Relaxed point defects in TaNFCl (C2/m)

Each is one defect in a periodic cell, named by the atoms that it adds and removes. Nearby atoms may have rearranged, and its site needn't be the most stable one. Unless it was free, the lattice is the bulk crystal's, which may come from another functional.

F in place of one Ta atom (Cl12F13N12Ta11, charge -2), loosely relaxed in r2SCAN+rVV10:
48
Lattice="1.9877 5.9402 7.5689 -1.9877 5.9402 -7.5689 -10.2459 0 0.0005" pbc="T T T"
N -5.365 5.945 -7.179
Ta -10.522 6.133 -6.893
F -2.398 5.91 -6.315
Cl -4.957 3.82 -4.702
Cl -10.004 6.285 -4.656
Cl -5.043 8.076 -4.68
Cl -6.763 5.229 -3.509
Cl -2.261 8.03 -2.877
Cl -1.969 3.921 -2.747
F -7.859 6.135 -2.59
Cl -7.538 9.699 -2.509
F -9.629 4.241 -1.215
F -4.617 5.903 -1.169
F -4.563 1.866 -1.127
F -4.87 9.916 -0.962
F -9.983 8.011 -0.887
Ta -6.667 1.916 -0.688
Ta -1.786 7.888 -0.665
N -6.595 3.883 -0.574
Ta -1.491 4.034 -0.494
N -1.734 5.986 -0.305
Ta -6.956 9.514 -0.277
N -1.621 1.985 -0.122
N -7.292 7.597 -0.122
N -1.769 9.876 -0.143
N -8.403 2.112 0.229
N -3.322 3.963 0.229
Ta -8.149 4.334 0.217
N -7.977 6.473 0.205
N -3.509 7.926 0.229
Ta -3.742 5.925 0.522
Ta -3.446 2.037 0.646
Ta -3.577 9.905 0.617
N -8.566 9.886 0.698
F -0.192 4.157 1.025
Ta -8.988 7.997 0.999
F -5.479 1.977 1.093
F -5.589 9.644 1.308
F -5.42 5.992 1.394
F -0.694 7.897 1.354
Cl -7.771 4.194 2.498
Cl -2.812 5.885 2.702
Cl -8.257 7.751 3.124
Cl -5.207 7.575 4.672
Cl -0.152 5.883 4.903
F -7.812 5.882 6.57
Ta 0.396 5.927 7.125
N -4.892 5.851 7.399

F in place of one Ta atom (Cl12F13N12Ta11, charge -4), loosely relaxed in r2SCAN+rVV10:
48
Lattice="1.9877 5.9402 7.5689 -1.9877 5.9402 -7.5689 -10.2459 0 0.0005" pbc="T T T"
N -5.348 5.944 -7.427
Ta -10.43 5.933 -6.82
F -2.336 5.938 -6.273
Cl -6.36 5.925 -4.941
Cl -9.951 5.932 -4.551
Cl -2.135 3.81 -2.702
Cl -2.145 8.076 -2.707
F -8.492 5.922 -1.543
F -4.653 5.933 -1.169
F -9.928 3.687 -1.114
F -9.924 8.169 -1.139
F -4.668 1.919 -0.979
F -4.664 9.965 -0.983
Ta -6.695 2.053 -0.534
Ta -6.693 9.825 -0.547
N -6.913 3.931 -0.385
Ta -1.688 3.981 -0.438
N -6.916 7.943 -0.443
Ta -1.694 7.915 -0.445
N -1.852 5.944 -0.304
N -8.87 5.922 -0.123
N -1.708 1.965 0.024
N -1.717 9.921 0.014
N -3.46 3.903 0.345
N -3.465 7.977 0.343
N -8.499 1.96 0.374
Ta -8.551 7.879 0.431
N -8.489 9.904 0.372
Ta -8.557 3.979 0.472
Ta -3.787 5.949 0.524
Ta -3.479 1.91 0.885
Ta -3.485 9.986 0.886
F -5.548 2.215 1.236
F -0.439 4.098 1.184
F -0.427 7.797 1.161
F -5.55 9.646 1.224
F -5.488 5.938 1.388
Cl -8.037 4.183 2.716
Cl -2.871 5.94 2.729
Cl -8.02 7.657 2.671
Cl -2.722 2.551 2.971
Cl -2.698 9.316 2.962
Cl -5.262 4.183 4.803
Cl -5.265 7.737 4.811
Cl 0.06 5.956 4.862
F -7.737 5.926 6.583
Ta 0.451 5.947 7.138
N -4.744 5.939 7.513

F in place of one Ta atom (Cl12F13N12Ta11, charge -1, atomic moments summing to 0.7 μB), loosely relaxed in r2SCAN+rVV10:
48
Lattice="1.9877 5.9402 7.5689 -1.9877 5.9402 -7.5689 -10.2459 0 0.0005" pbc="T T T"
N -5.352 5.948 -7.157
Ta -10.525 6.079 -6.843
F -2.38 5.94 -6.301
Cl -4.967 3.795 -4.693
Cl -9.966 6.333 -4.653
Cl -5.036 8.095 -4.662
Cl -6.762 5.231 -3.505
Cl -2.235 8.042 -2.881
Cl -2.001 3.912 -2.765
F -7.84 6.156 -2.587
Cl -7.573 9.657 -2.481
F -9.631 4.325 -1.244
F -4.566 1.823 -1.141
F -4.67 5.902 -1.137
F -4.867 9.954 -0.947
F -9.958 7.986 -0.847
Ta -6.599 1.883 -0.75
N -6.655 3.808 -0.664
Ta -1.786 7.891 -0.673
Ta -1.555 4.045 -0.519
N -1.752 5.99 -0.308
Ta -6.929 9.633 -0.278
N -1.634 1.994 -0.122
N -7.26 7.624 -0.119
N -1.754 9.88 -0.133
N -8.402 2.079 0.232
Ta -8.254 4.034 0.192
N -3.359 3.959 0.224
N -7.915 6.573 0.194
N -3.508 7.934 0.215
Ta -3.76 5.94 0.532
Ta -3.552 9.905 0.634
Ta -3.437 2.03 0.681
N -8.571 9.934 0.745
F -0.208 4.113 0.984
Ta -8.994 8.062 1.028
F -5.489 1.955 1.067
F -5.602 9.615 1.306
F -5.43 6.03 1.417
F -0.676 7.916 1.379
Cl -7.779 4.311 2.429
Cl -2.802 5.878 2.693
Cl -8.218 7.774 3.121
Cl -5.185 7.458 4.655
Cl -0.132 5.896 4.911
F -7.794 5.899 6.598
Ta 0.401 5.941 7.127
N -4.896 5.811 7.396

Cl in place of one N atom (Cl13F12N11Ta12, charge +2), loosely relaxed in r2SCAN+rVV10:
48
Lattice="1.9877 5.9402 7.5689 -1.9877 5.9402 -7.5689 -10.2459 0 0.0005" pbc="T T T"
Ta -10.569 5.941 -6.871
F -2.385 5.94 -6.627
Cl -4.944 4.249 -4.881
Cl -4.944 7.651 -4.874
Cl -9.973 5.939 -4.708
Cl -2.174 3.998 -2.78
Cl -2.174 7.88 -2.775
Cl -7.274 5.939 -2.673
F -4.814 2.467 -1.118
F -9.821 3.956 -1.076
F -9.821 7.92 -1.076
F -4.813 9.411 -1.118
F -4.684 5.942 -0.945
Ta -6.816 2.002 -0.639
Ta -1.524 3.985 -0.626
Ta -1.524 7.892 -0.627
Ta -6.817 9.883 -0.639
Ta -6.758 5.941 -0.48
N -1.871 1.878 -0.393
N -1.872 10.002 -0.397
N -1.734 5.939 -0.308
N -6.864 3.966 -0.111
N -6.865 7.917 -0.113
N -8.556 1.975 0.291
N -8.556 9.906 0.288
N -8.536 5.941 0.438
N -3.256 3.989 0.459
N -3.253 7.894 0.463
Ta -3.564 2.161 0.577
Ta -3.565 9.722 0.573
Ta -8.595 3.948 0.783
Ta -3.475 5.942 0.772
Ta -8.596 7.934 0.782
F -5.524 1.824 1.083
F -5.526 10.062 1.08
F -0.43 3.891 1.156
F -0.431 7.996 1.155
F -5.457 5.944 1.281
Cl -8.028 3.791 2.949
Cl -2.853 5.938 2.938
Cl -8.026 8.093 2.95
Cl 0.194 5.945 4.453
Cl -5.313 3.869 4.732
Cl -5.314 8.017 4.732
F -7.756 5.939 6.276
Ta 0.588 5.94 6.657
Cl -1.984 5.942 6.873
N -4.919 5.942 7.229

Cl in place of one Ta atom (Cl13F12N12Ta11, charge -2), loosely relaxed in r2SCAN+rVV10:
48
Lattice="1.9877 5.9402 7.5689 -1.9877 5.9402 -7.5689 -10.2459 0 0.0005" pbc="T T T"
N -5.405 6.002 -7.386
Ta -10.596 5.904 -7.017
F -2.395 6.062 -6.477
Cl -10.222 6.055 -4.755
Cl -5.01 7.92 -4.801
Cl -4.927 4.156 -4.694
Cl -7.988 5.326 -3.226
Cl -2.174 4.112 -2.827
Cl -7.208 9.699 -2.772
Cl -2.078 8.025 -2.7
Cl -6.571 5.099 -1.614
F -4.688 2.071 -1.203
F -9.856 3.942 -1.127
F -4.386 6.162 -1.149
F -4.655 9.884 -1.073
F -9.776 7.903 -1.021
Ta -6.774 1.829 -0.685
N -7.009 3.986 -0.572
Ta -1.629 4.086 -0.615
Ta -1.527 7.948 -0.46
Ta -6.72 9.737 -0.534
N -1.725 2.037 -0.299
N -1.656 5.99 -0.186
N -1.667 9.985 -0.18
N -6.778 7.93 0.002
N -8.459 1.97 0.178
N -3.401 4.02 0.223
N -8.538 9.895 0.261
N -3.312 7.996 0.409
Ta -3.496 2.052 0.527
N -8.768 5.926 0.524
Ta -3.625 6.009 0.632
Ta -3.451 9.96 0.646
Ta -8.69 4.13 0.656
Ta -8.495 7.839 0.734
F -5.586 2.128 1.016
F -0.429 3.876 1.157
F -5.477 9.999 1.195
F -5.391 5.797 1.305
F -0.404 8.04 1.251
Cl -7.899 3.848 2.79
Cl -2.829 5.922 2.825
Cl -8.083 8.054 2.994
Cl -5.233 7.718 4.641
Cl -0.114 5.911 4.704
F -7.839 5.941 6.401
Ta 0.358 5.998 6.929
N -4.818 5.886 7.31

Cl in place of one Ta atom (Cl13F12N12Ta11, charge -4), loosely relaxed in r2SCAN+rVV10:
48
Lattice="1.9877 5.9402 7.5689 -1.9877 5.9402 -7.5689 -10.2459 0 0.0005" pbc="T T T"
N -5.401 5.933 -7.385
Ta -10.586 5.933 -7.109
F -2.48 5.944 -6.521
Cl -4.874 4.046 -4.765
Cl -10.446 5.95 -4.792
Cl -4.877 7.838 -4.78
Cl -8.01 5.942 -3.576
Cl -2.17 4.042 -2.711
Cl -2.174 7.845 -2.696
Cl -6.392 5.943 -2.413
F -4.659 2.003 -1.134
F -9.84 3.999 -1.105
F -9.837 7.872 -1.09
F -4.655 9.851 -1.118
F -4.445 5.945 -1.034
Ta -6.781 2.079 -0.573
Ta -6.774 9.785 -0.552
Ta -1.561 4.014 -0.484
Ta -1.557 7.858 -0.47
N -1.718 1.97 -0.287
N -1.712 9.9 -0.267
N -6.771 3.891 -0.061
N -1.667 5.935 -0.101
N -6.767 7.974 -0.037
N -8.594 1.978 0.156
N -8.589 9.885 0.179
N -3.366 3.949 0.357
N -3.359 7.919 0.381
N -8.76 5.932 0.475
Ta -3.486 1.981 0.577
Ta -3.478 9.888 0.592
Ta -8.501 4.081 0.65
Ta -3.636 5.933 0.707
Ta -8.5 7.783 0.668
F -5.478 1.883 1.158
F -0.433 3.827 1.204
F -0.428 8.04 1.219
F -5.475 9.995 1.172
F -5.326 5.934 1.568
Cl -8.092 3.81 2.933
Cl -2.751 5.912 2.888
Cl -8.1 8.04 2.951
Cl -5.207 3.81 4.737
Cl -0.126 5.917 4.688
Cl -5.205 8.043 4.717
F -7.87 5.92 6.324
Ta 0.347 5.935 6.92
N -4.844 5.935 7.348

Cl in place of one Ta atom (Cl13F12N12Ta11, charge -1, atomic moments summing to 0.7 μB), loosely relaxed in r2SCAN+rVV10:
48
Lattice="1.9877 5.9402 7.5689 -1.9877 5.9402 -7.5689 -10.2459 0 0.0005" pbc="T T T"
N -5.416 6.018 -7.38
Ta -10.605 5.862 -7.041
F -2.364 6.064 -6.482
Cl -10.21 6.024 -4.789
Cl -5.002 7.917 -4.759
Cl -4.978 4.187 -4.693
Cl -8.021 5.39 -3.17
Cl -2.216 4.104 -2.836
Cl -2.09 8.027 -2.697
Cl -6.573 5.131 -1.612
F -4.69 2.106 -1.175
F -9.89 3.872 -1.094
F -4.419 6.157 -1.092
F -4.661 9.876 -1.093
F -9.771 7.897 -1.037
Ta -6.728 1.819 -0.682
Ta -1.67 4.098 -0.639
Ta -6.711 9.725 -0.601
N -7.009 4.076 -0.544
Ta -1.542 7.954 -0.467
N -1.718 2.056 -0.256
N -1.655 5.994 -0.198
N -1.675 9.997 -0.176
N -6.815 7.869 -0.138
N -8.417 1.976 0.202
N -3.405 4.03 0.261
N -8.491 9.879 0.27
N -3.306 8.005 0.425
N -8.697 5.856 0.471
Ta -3.484 2.065 0.577
Ta -3.462 9.97 0.648
Ta -8.731 3.969 0.684
Ta -3.619 6.019 0.676
Ta -8.498 7.791 0.679
F -5.59 2.119 1.037
F -5.515 9.955 1.147
F -0.414 3.958 1.199
F -0.366 8.016 1.226
F -5.375 5.86 1.382
Cl -7.949 3.799 2.804
Cl -2.785 5.937 2.847
Cl -8.024 7.973 2.913
Cl -0.098 5.952 4.716
Cl -5.216 7.81 4.661
Cl -5.239 3.818 4.751
F -7.825 5.943 6.405
Ta 0.342 6.014 6.939
N -4.821 5.886 7.242

Cl in place of one Ta atom (Cl13F12N12Ta11, charge -3, atomic moments summing to 0.7 μB), loosely relaxed in r2SCAN+rVV10:
48
Lattice="1.9877 5.9402 7.5689 -1.9877 5.9402 -7.5689 -10.2459 0 0.0005" pbc="T T T"
N -5.404 5.934 -7.382
Ta -10.606 5.933 -7.081
F -2.46 5.941 -6.519
Cl -4.89 4.04 -4.752
Cl -10.439 5.943 -4.789
Cl -4.891 7.839 -4.761
Cl -7.972 5.943 -3.562
Cl -2.173 4.031 -2.714
Cl -2.175 7.847 -2.705
Cl -6.361 5.943 -2.404
F -4.666 2.012 -1.126
F -9.834 3.985 -1.089
F -9.832 7.884 -1.08
F -4.665 9.845 -1.116
F -4.45 5.94 -1.023
Ta -6.754 2.04 -0.582
Ta -6.751 9.824 -0.57
Ta -1.579 4.011 -0.49
Ta -1.576 7.859 -0.481
N -1.709 1.967 -0.268
N -1.707 9.902 -0.256
N -6.82 3.901 -0.081
N -1.661 5.934 -0.111
N -6.816 7.964 -0.065
N -8.579 1.967 0.153
N -8.576 9.898 0.168
N -3.367 3.95 0.366
N -3.362 7.918 0.381
N -8.739 5.933 0.455
Ta -3.474 1.981 0.592
Ta -3.471 9.887 0.601
Ta -8.518 3.992 0.654
Ta -3.636 5.933 0.717
Ta -8.516 7.874 0.666
F -5.496 1.899 1.15
F -0.422 3.863 1.207
F -0.421 8.005 1.216
F -5.495 9.976 1.159
F -5.352 5.934 1.531
Cl -8.069 3.774 2.909
Cl -2.775 5.921 2.902
Cl -8.074 8.085 2.923
Cl -5.205 3.84 4.749
Cl -0.109 5.925 4.679
Cl -5.2 8.016 4.736
F -7.861 5.923 6.345
Ta 0.34 5.934 6.918
N -4.848 5.933 7.338

N in place of one F atom (Cl12F11N13Ta12, charge -2), loosely relaxed in r2SCAN+rVV10:
48
Lattice="1.9877 5.9402 7.5689 -1.9877 5.9402 -7.5689 -10.2459 0 0.0005" pbc="T T T"
N -5.404 5.942 -7.316
Ta -10.82 5.941 -6.83
N -2.38 5.944 -6.411
Cl -4.978 3.929 -4.769
Cl -4.976 7.955 -4.772
Cl -9.879 5.943 -4.727
Cl -2.125 4.029 -2.832
Cl -7.242 5.941 -2.819
Cl -2.125 7.857 -2.83
F -4.73 2.009 -1.162
F -4.73 9.871 -1.16
F -9.835 3.958 -1.129
F -4.721 5.942 -1.119
F -9.834 7.919 -1.126
Ta -6.782 1.906 -0.627
Ta -1.645 3.959 -0.603
Ta -6.763 5.941 -0.593
Ta -1.645 7.924 -0.6
Ta -6.783 9.975 -0.625
N -1.752 2.016 -0.27
N -1.753 9.867 -0.266
N -6.839 3.963 -0.23
N -1.723 5.941 -0.203
N -6.839 7.918 -0.229
N -3.444 3.976 0.219
N -3.444 7.908 0.222
N -8.524 1.975 0.269
N -8.541 5.939 0.253
N -8.524 9.905 0.274
Ta -3.517 1.952 0.567
Ta -8.603 3.94 0.606
Ta -3.496 5.942 0.631
Ta -8.603 7.939 0.608
Ta -3.519 9.933 0.568
F -5.553 1.975 1.112
F -0.426 3.962 1.125
F -0.427 7.923 1.128
F -5.554 9.909 1.114
F -5.543 5.941 1.153
Cl -8.101 3.957 2.827
Cl -2.968 5.94 2.848
Cl -8.1 7.918 2.829
Cl -5.344 3.905 4.721
Cl -5.341 7.973 4.72
Cl -0.03 5.941 4.789
F -7.757 5.933 6.313
Ta 0.552 5.941 7.127
N -4.805 5.941 7.217

N in place of one F atom (Cl12F11N13Ta12, charge -1, atomic moments summing to 0.7 μB), loosely relaxed in r2SCAN+rVV10:
48
Lattice="1.9877 5.9402 7.5689 -1.9877 5.9402 -7.5689 -10.2459 0 0.0005" pbc="T T T"
N -5.413 5.941 -7.361
Ta -10.736 5.94 -6.878
N -2.42 5.944 -6.464
Cl -5.002 3.973 -4.764
Cl -9.913 5.941 -4.753
Cl -5.001 7.911 -4.765
Cl -2.129 3.994 -2.815
Cl -7.265 5.942 -2.802
Cl -2.13 7.892 -2.813
F -4.729 2.024 -1.147
F -9.825 3.959 -1.109
F -4.716 5.941 -1.111
F -9.825 7.919 -1.108
F -4.729 9.854 -1.146
Ta -6.783 1.926 -0.632
Ta -1.627 3.962 -0.592
Ta -6.757 5.941 -0.588
Ta -1.628 7.921 -0.59
Ta -6.783 9.955 -0.632
N -1.71 1.989 -0.236
N -6.844 3.962 -0.219
N -1.705 5.941 -0.213
N -6.844 7.92 -0.218
N -1.71 9.894 -0.234
N -3.411 3.965 0.24
N -3.411 7.917 0.242
N -8.541 1.966 0.269
N -8.535 5.94 0.281
N -8.541 9.914 0.27
Ta -3.516 1.947 0.581
Ta -8.605 3.952 0.63
Ta -3.496 5.941 0.629
Ta -8.605 7.928 0.631
Ta -3.516 9.936 0.582
F -5.549 1.958 1.109
F -0.418 3.957 1.144
F -0.418 7.929 1.146
F -5.549 9.927 1.11
F -5.53 5.941 1.152
Cl -8.088 3.94 2.842
Cl -2.984 5.939 2.848
Cl -8.088 7.939 2.843
Cl -5.329 3.898 4.726
Cl -0.071 5.941 4.703
Cl -5.329 7.983 4.726
F -7.79 5.936 6.282
Ta 0.464 5.941 6.987
N -4.833 5.941 7.207

N in place of one Cl atom (Cl11F12N13Ta12, charge -2), loosely relaxed in r2SCAN+rVV10:
48
Lattice="1.9877 5.9402 7.5689 -1.9877 5.9402 -7.5689 -10.2459 0 0.0005" pbc="T T T"
N -5.403 5.94 -7.279
Ta -10.529 5.939 -6.931
F -2.383 5.942 -6.397
Cl -5.026 3.991 -4.701
Cl -9.977 5.938 -4.726
Cl -5.026 7.888 -4.701
Cl -2.214 3.922 -2.8
Cl -2.214 7.959 -2.801
N -7.254 5.936 -2.682
F -9.901 3.882 -1.183
F -9.902 7.994 -1.184
F -4.678 1.968 -1.115
F -4.661 5.939 -1.109
F -4.678 9.909 -1.116
Ta -6.741 5.939 -1.043
Ta -6.766 2.004 -0.634
Ta -1.643 3.985 -0.586
Ta -1.644 7.897 -0.586
Ta -6.766 9.876 -0.635
N -6.869 3.952 -0.375
N -6.87 7.928 -0.379
N -1.733 5.941 -0.269
N -1.732 1.98 -0.189
N -1.732 9.902 -0.19
N -8.615 5.939 0.113
N -8.537 1.973 0.224
N -8.537 9.907 0.221
N -3.416 3.968 0.302
N -3.416 7.912 0.301
Ta -8.589 4.036 0.506
Ta -8.59 7.843 0.504
Ta -3.513 1.98 0.646
Ta -3.513 9.901 0.646
Ta -3.553 5.94 0.704
F -5.556 2.026 1.12
F -0.424 3.977 1.107
F -0.424 7.908 1.106
F -5.556 9.856 1.119
F -5.381 5.942 1.34
Cl -8.061 4.017 2.746
Cl -8.061 7.865 2.744
Cl -2.753 5.94 2.843
Cl -5.258 4.067 4.704
Cl -5.259 7.817 4.708
Cl -0.109 5.941 4.808
F -7.856 5.94 6.47
Ta 0.388 5.941 7.033
N -4.825 5.94 7.338

N in place of one Ta atom (Cl12F12N13Ta11, charge +2, atomic moments summing to 1.4 μB), loosely relaxed in r2SCAN+rVV10:
48
Lattice="1.9877 5.9402 7.5689 -1.9877 5.9402 -7.5689 -10.2459 0 0.0005" pbc="T T T"
N -5.4 5.955 -7.298
Ta -10.623 5.715 -6.881
F -2.329 6.034 -6.377
Cl -9.99 5.943 -4.712
Cl -5.023 7.918 -4.715
Cl -5.024 4.038 -4.623
Cl -2.267 3.945 -2.954
Cl -2.393 8.014 -2.7
Cl -7.501 7.158 -2.372
N -6.045 4.879 -2.046
N -6.281 4.041 -1.349
F -4.701 1.902 -1.14
F -9.919 7.855 -1.078
F -4.631 9.744 -1.078
F -10.021 3.915 -0.885
N -7.322 7.888 -0.944
Ta -1.783 4.021 -0.769
F -4.703 6.462 -0.834
Ta -6.628 9.936 -0.674
Ta -6.719 1.83 -0.638
Ta -1.646 7.852 -0.581
N -1.754 2.009 -0.25
N -1.81 5.933 -0.34
N -1.69 9.91 -0.116
N -3.5 3.963 0.203
N -8.279 2.265 0.321
N -8.331 9.819 0.374
N -8.502 5.651 0.534
N -3.375 7.925 0.531
Ta -3.503 2.005 0.641
Ta -8.676 7.488 0.626
Ta -3.756 5.866 0.721
Ta -3.443 9.981 0.725
Ta -9.047 3.909 1.043
F -5.578 2.175 1.059
F -5.56 9.733 1.076
F -0.324 7.772 1.187
F -0.678 3.946 1.422
F -5.432 5.583 1.538
Cl -7.732 7.817 2.644
Cl -2.737 6.214 2.768
Cl -8.189 3.796 3.125
Cl -5.065 4.332 4.698
Cl -0.109 5.905 4.789
Cl -5.361 7.695 4.753
F -7.792 5.938 6.538
Ta 0.379 5.978 6.984
N -4.901 5.906 7.273

N in place of one Ta atom (Cl12F12N13Ta11, charge -2), loosely relaxed in r2SCAN+rVV10:
48
Lattice="1.9877 5.9402 7.5689 -1.9877 5.9402 -7.5689 -10.2459 0 0.0005" pbc="T T T"
N -5.403 5.981 -7.419
Ta -10.609 5.934 -6.993
F -2.385 6.047 -6.489
Cl -4.868 4.066 -4.79
Cl -10.072 6.008 -4.801
Cl -4.98 7.89 -4.816
Cl -7.313 5.512 -3.073
Cl -2.207 4.131 -2.828
Cl -7.251 9.602 -2.777
Cl -2.049 7.941 -2.732
F -4.682 2.068 -1.21
F -9.841 4.013 -1.074
F -4.535 6.044 -1.126
F -4.694 9.859 -1.119
N -7.067 5.2 -0.95
F -9.765 7.848 -0.968
Ta -6.739 1.774 -0.702
N -6.89 4.099 -0.571
Ta -1.661 4.064 -0.634
Ta -6.75 9.705 -0.551
Ta -1.545 7.902 -0.483
N -1.719 2.021 -0.317
N -1.677 5.958 -0.184
N -1.678 9.959 -0.249
N -6.836 7.92 0.059
N -8.413 1.999 0.153
N -3.407 3.989 0.226
N -3.343 7.966 0.334
N -8.554 9.925 0.26
Ta -3.482 2.02 0.534
Ta -3.691 5.986 0.588
Ta -3.466 9.937 0.596
Ta -8.77 4.138 0.735
N -8.848 5.933 0.761
Ta -8.538 7.9 0.801
F -5.58 2.124 0.998
F -5.484 10.003 1.149
F -0.433 3.812 1.214
F -0.46 8.053 1.259
F -5.407 5.777 1.38
Cl -7.958 3.737 2.819
Cl -2.846 5.926 2.791
Cl -8.119 8.184 3.045
Cl -5.221 7.819 4.638
Cl -0.119 5.913 4.665
F -7.846 5.971 6.391
Ta 0.357 5.967 6.887
N -4.835 5.873 7.225

N in place of one Ta atom (Cl12F12N13Ta11, charge -4), loosely relaxed in r2SCAN+rVV10:
48
Lattice="1.9877 5.9402 7.5689 -1.9877 5.9402 -7.5689 -10.2459 0 0.0005" pbc="T T T"
N -5.361 5.937 -7.24
Ta -10.468 5.938 -6.917
F -2.398 5.977 -6.354
Cl -4.999 3.899 -4.705
Cl -10.057 6.011 -4.674
Cl -4.966 8.016 -4.728
Cl -7.327 6.043 -2.955
Cl -2.137 3.821 -2.858
Cl -2.166 8.075 -2.829
F -9.846 3.948 -1.215
F -4.557 5.938 -1.247
F -9.874 7.966 -1.162
F -4.646 1.934 -1.113
F -4.698 9.925 -1.056
N -7.167 6.027 -0.652
Ta -6.774 1.936 -0.592
Ta -1.624 3.997 -0.616
Ta -1.654 7.873 -0.591
Ta -6.827 9.906 -0.487
N -1.771 5.935 -0.411
N -6.824 3.852 -0.257
N -6.938 7.945 -0.305
N -1.682 1.983 -0.179
N -8.279 5.938 -0.113
N -1.693 9.888 -0.136
N -8.631 1.947 0.229
N -3.41 3.946 0.206
N -3.429 7.925 0.236
N -8.686 9.933 0.41
Ta -8.522 3.866 0.46
Ta -3.742 5.929 0.458
Ta -8.599 8.023 0.534
Ta -3.495 1.993 0.619
Ta -3.509 9.889 0.635
F -0.433 4.126 1.053
F -0.484 7.726 1.099
F -5.492 2.015 1.172
F -5.531 9.809 1.215
F -5.383 5.951 1.409
Cl -2.742 5.91 2.636
Cl -8.108 4.069 2.741
Cl -8.097 7.713 2.781
Cl -5.27 7.757 4.731
Cl -5.351 4.107 4.834
Cl -0.125 5.915 4.857
F -7.831 5.896 6.481
Ta 0.428 5.934 7.092
N -4.652 5.942 7.423

N in place of one Ta atom (Cl12F12N13Ta11, charge +1, atomic moments summing to 0.7 μB), loosely relaxed in r2SCAN+rVV10:
48
Lattice="1.9877 5.9402 7.5689 -1.9877 5.9402 -7.5689 -10.2459 0 0.0005" pbc="T T T"
N -5.389 5.963 -7.277
Ta -10.632 5.707 -6.878
F -2.332 6.034 -6.364
Cl -4.989 4.077 -4.655
Cl -10.004 5.987 -4.707
Cl -5.023 7.963 -4.717
Cl -2.271 3.986 -2.956
Cl -2.344 7.991 -2.712
Cl -7.432 7.148 -2.337
N -6.07 4.823 -2.124
N -6.306 3.997 -1.405
F -4.706 1.896 -1.141
F -9.889 7.845 -1.057
F -4.649 9.838 -1.089
F -10.018 3.913 -0.887
F -4.724 6.336 -0.904
N -7.31 7.895 -0.908
Ta -1.809 4.041 -0.752
Ta -6.721 1.825 -0.639
Ta -1.677 7.864 -0.553
Ta -6.632 9.937 -0.644
N -1.773 5.924 -0.296
N -1.743 2.03 -0.231
N -1.655 9.926 -0.149
N -3.519 3.98 0.194
N -8.272 2.277 0.316
N -8.336 9.809 0.41
N -8.504 5.661 0.532
N -3.323 7.951 0.474
Ta -3.497 2.018 0.638
Ta -8.693 7.496 0.635
Ta -3.727 5.942 0.696
Ta -3.408 9.899 0.703
Ta -9.047 3.922 1.018
F -5.592 2.167 1.058
F -5.559 9.707 1.08
F -0.325 7.781 1.215
F -0.67 3.935 1.43
F -5.435 5.753 1.505
Cl -7.756 7.818 2.659
Cl -2.771 5.943 2.807
Cl -8.209 3.814 3.112
Cl -5.124 4.309 4.738
Cl -5.355 7.626 4.749
Cl -0.124 5.963 4.793
F -7.778 5.953 6.553
Ta 0.346 5.983 7.002
N -4.912 5.905 7.286

N in place of one Ta atom (Cl12F12N13Ta11, charge -3, atomic moments summing to 0.7 μB), loosely relaxed in r2SCAN+rVV10:
48
Lattice="1.9877 5.9402 7.5689 -1.9877 5.9402 -7.5689 -10.2459 0 0.0005" pbc="T T T"
N -5.331 5.915 -7.138
Ta -10.452 6.008 -6.895
F -2.333 5.977 -6.309
Cl -4.996 3.913 -4.566
Cl -10.048 6.105 -4.649
Cl -4.945 7.979 -4.634
Cl -2.25 3.845 -2.846
Cl -2.151 8.117 -2.762
Cl -7.36 6.378 -2.705
F -9.986 3.523 -1.375
N -8.688 5.624 -1.33
F -4.544 1.818 -1.104
F -4.615 5.964 -1.144
F -9.89 8.213 -1.102
F -4.622 9.926 -0.988
Ta -6.598 1.96 -0.686
N -6.722 3.849 -0.581
Ta -1.649 3.974 -0.629
Ta -1.611 7.861 -0.542
Ta -6.673 9.834 -0.479
N -1.754 5.921 -0.411
N -8.775 6.153 -0.209
N -1.677 1.954 -0.125
N -6.843 7.985 -0.061
N -1.645 9.887 -0.027
N -8.43 1.986 0.15
Ta -8.459 3.982 0.063
N -3.408 3.922 0.24
N -3.377 7.914 0.328
N -8.524 9.968 0.343
Ta -3.721 5.914 0.525
Ta -8.556 8.038 0.644
Ta -3.43 1.969 0.706
Ta -3.427 9.869 0.766
F -0.322 4.082 0.907
F -5.482 2.044 1.128
F -0.419 7.738 1.163
F -5.469 9.889 1.28
F -5.367 5.905 1.454
Cl -7.979 4.291 2.335
Cl -2.679 5.843 2.668
Cl -8.127 7.855 2.902
Cl -5.102 7.535 4.667
Cl -5.193 3.986 4.857
Cl -0.098 5.847 4.916
F -7.805 5.948 6.538
Ta 0.439 5.91 7.141
N -4.734 5.912 7.494

Ta in place of one F atom (Cl12F11N12Ta13, charge +2), loosely relaxed in r2SCAN+rVV10:
48
Lattice="1.9877 5.9402 7.5689 -1.9877 5.9402 -7.5689 -10.2459 0 0.0005" pbc="T T T"
Ta -10.233 5.867 -6.807
F -1.986 5.731 -6.261
Ta -3.789 6.437 -5.703
Cl -4.622 4.336 -4.84
Cl -9.552 5.848 -4.676
Cl -5.227 7.992 -4.652
Cl -2.256 7.685 -2.93
Cl -7.077 5.783 -2.795
Cl -2.107 3.574 -2.6
F -4.691 9.644 -1.284
F -4.797 2.263 -1.246
F -9.826 7.861 -1.209
F -4.614 5.964 -1.059
F -9.81 3.858 -1.027
Ta -6.804 1.921 -0.853
Ta -6.677 9.856 -0.85
Ta -1.605 8.058 -0.699
N -1.803 10.038 -0.74
Ta -6.671 5.871 -0.566
Ta -1.569 4.042 -0.422
N -1.718 5.943 -0.357
N -6.829 7.897 -0.393
N -6.833 3.875 -0.283
N -8.434 9.946 0.103
N -1.672 1.601 0.156
N -8.492 1.828 0.189
N -8.447 5.892 0.331
N -3.3 3.927 0.429
N -3.233 8.049 0.379
Ta -3.463 10.165 0.44
Ta -3.718 1.998 0.534
Ta -8.571 7.926 0.499
Ta -8.546 3.877 0.633
Ta -3.427 6.089 0.663
F -0.4 8.122 0.993
F -5.4 9.987 1
F -5.624 1.833 1.063
F -5.461 5.935 1.148
F -0.372 3.889 1.237
Cl -8 8.154 2.666
Cl -8.019 3.69 2.82
Cl -2.874 6.002 2.855
Cl 0.255 6.129 4.144
Cl -5.403 7.922 4.548
Cl -5.317 3.988 4.56
Ta -0.005 6.025 6.401
N -1.773 5.985 6.953
N -4.71 5.91 7.13
